Relaxed surfaces of Cs2SnSe3 (C2/m)

Miller indices refer to the conventional cell with roughly a = 15.0 Å, b = 7.6 Å, c = 10.9 Å, beta = 125.0°. A slab's termination, or an adsorbate's site, needn't be the most stable one. Unless it was free, the lattice is the bulk crystal's, which may come from another functional.

A (11-1) slab (8 Cs, 12 Se and 4 Sn atoms), relaxed in r2SCAN:
24
Lattice="8.3533 0 0 0.5242 9.6268 0 0 0 27.1282" pbc="T T F"
Cs 2.332 6.157 8.397
Se 4.792 3.565 8.693
Se 6.109 7.541 8.793
Cs 7.442 1.214 9.255
Sn 6.131 5.198 9.958
Se 2.557 9.118 10.36
Se 8.395 4.483 10.7
Sn 4.86 8.405 10.924
Cs 2.925 2.671 11.871
Se 4.798 6.041 12.059
Se 5.709 0.3 12.318
Cs 0.502 7.439 12.971
Cs 6.935 3.424 14.158
Se 1.204 0.936 14.81
Se 2.64 4.822 15.07
Cs 4.513 8.192 15.257
Sn 2.578 2.458 16.204
Se 7.396 6.38 16.428
Se 4.881 1.745 16.768
Sn 1.306 5.665 17.17
Cs 7.825 0.022 17.874
Se 1.329 3.322 18.335
Se 2.645 7.298 18.436
Cs 5.106 4.706 18.732

A (010) slab (12 Cs, 18 Se and 6 Sn atoms), relaxed in r2SCAN:
36
Lattice="10.6785 0 0 2.1701 12.2172 0 0 0 27.8124" pbc="T T F"
Se 0 0 8.2
Sn 0.957 1.509 10.071
Sn 11.892 10.708 10.071
Se 3.441 1.544 10.194
Cs 7.245 2.019 10.19
Se 10.5 3.716 10.185
Se 2.348 8.501 10.185
Cs 5.603 10.198 10.19
Se 9.408 10.673 10.194
Cs 3.154 5.099 10.255
Cs 9.695 7.119 10.255
Se 0 0 12.007
Se 6.424 6.109 11.972
Cs 3.128 1.073 13.906
Se 6.558 2.402 13.906
Cs 10.029 3.676 13.906
Sn 5.458 4.618 13.906
Se 2.99 4.776 13.906
Se 9.859 7.441 13.906
Sn 7.391 7.599 13.906
Cs 2.82 8.541 13.906
Se 6.291 9.815 13.906
Cs 9.721 11.145 13.906
Se 0 0 15.805
Se 6.424 6.109 15.841
Se 3.441 1.544 17.619
Cs 7.245 2.019 17.623
Se 10.5 3.716 17.627
Cs 3.154 5.099 17.557
Cs 9.695 7.119 17.557
Se 2.348 8.501 17.627
Cs 5.603 10.198 17.623
Se 9.408 10.673 17.619
Sn 0.957 1.509 17.742
Sn 11.892 10.708 17.742
Se 0 0 19.612

A (110) slab (8 Cs, 12 Se and 4 Sn atoms), relaxed in r2SCAN:
24
Lattice="8.3533 0 0 -2.9149 9.1899 0 0 0 28.1767" pbc="T T F"
Cs 6.011 4.91 8.354
Se 5.638 1.379 8.686
Se -1.82 8.697 9.305
Sn 7.779 1.473 9.898
Se 0.597 3.664 10.02
Cs 1.808 7.315 10.052
Se 4.679 5.671 11.614
Sn -2.342 7.773 11.681
Cs 3.392 2.059 11.786
Se 7.368 0.559 12.342
Se -0.266 7.773 13.047
Cs -0.881 4.164 13.492
Cs 2.88 7.062 14.685
Se 2.265 3.452 15.13
Se 5.899 1.476 15.835
Cs -1.393 9.166 16.39
Sn 4.341 3.452 16.496
Se 5.674 5.554 16.562
Cs 0.191 3.91 18.124
Se 1.402 7.561 18.157
Sn 5.489 0.562 18.279
Se 3.819 2.529 18.871
Se 7.63 0.657 19.491
Cs 4.341 6.315 19.822

A (20-1) slab (8 Cs, 12 Se and 4 Sn atoms), relaxed in r2SCAN:
24
Lattice="7.58 0 0 -3.79 8.8649 0 0 0 30.1505" pbc="T T F"
Se 0 5.334 8.567
Cs 3.79 5.707 8.689
Cs 0 1.945 9.865
Se 3.79 2.352 10.025
Sn 0 6.022 10.936
Se -1.932 7.735 11.43
Se 1.932 7.735 11.43
Sn 3.79 0.606 11.769
Se 0 4.274 12.7
Cs 3.79 4.699 12.92
Se 3.79 1.295 14.152
Cs 0 1.009 14.635
Cs 0 6.73 15.515
Se 3.79 6.444 15.999
Cs 3.79 3.039 17.23
Se 0 3.464 17.45
Sn 3.79 7.133 18.381
Se 1.932 0.004 18.721
Se 5.648 0.004 18.721
Sn 0 1.716 19.214
Se 3.79 5.386 20.126
Cs 0 5.794 20.286
Cs 3.79 2.031 21.461
Se 0 2.404 21.584
